Relaxed crystal structures

LaNi4P3 (P4/mmm), relaxed in r2SCAN:
{"group": "P4/mmm", "cell": {"a": 3.757, "c": 8.271}, "sites": [["La", "1a", 0, 0, 0], ["Ni", "4i", 0, 0.5, 0.3452], ["P", "1b", 0, 0, 0.5], ["P", "2h", 0.5, 0.5, 0.2018]]}

LaNi4P3 (P4/mmm), relaxed in PBEsol:
{"group": "P4/mmm", "cell": {"a": 3.776, "c": 7.903}, "sites": [["La", "1a", 0, 0, 0], ["Ni", "4i", 0, 0.5, 0.3406], ["P", "1b", 0, 0, 0.5], ["P", "2h", 0.5, 0.5, 0.1913]]}

LiLa2Ni4Ge3 (P4mm), relaxed in r2SCAN:
{"group": "P4mm", "cell": {"a": 4.2, "c": 9.862}, "sites": [["La", "1a", 0, 0, 0], ["La", "1b", 0.5, 0.5, 0.506], ["Ni", "2c", 0.5, 0, 0.2422], ["Ni", "2c", 0.5, 0, 0.7518], ["Li", "1a", 0, 0, 0.3633], ["Ge", "1a", 0, 0, 0.636], ["Ge", "1b", 0.5, 0.5, 0.865], ["Ge", "1b", 0.5, 0.5, 0.1453]]}
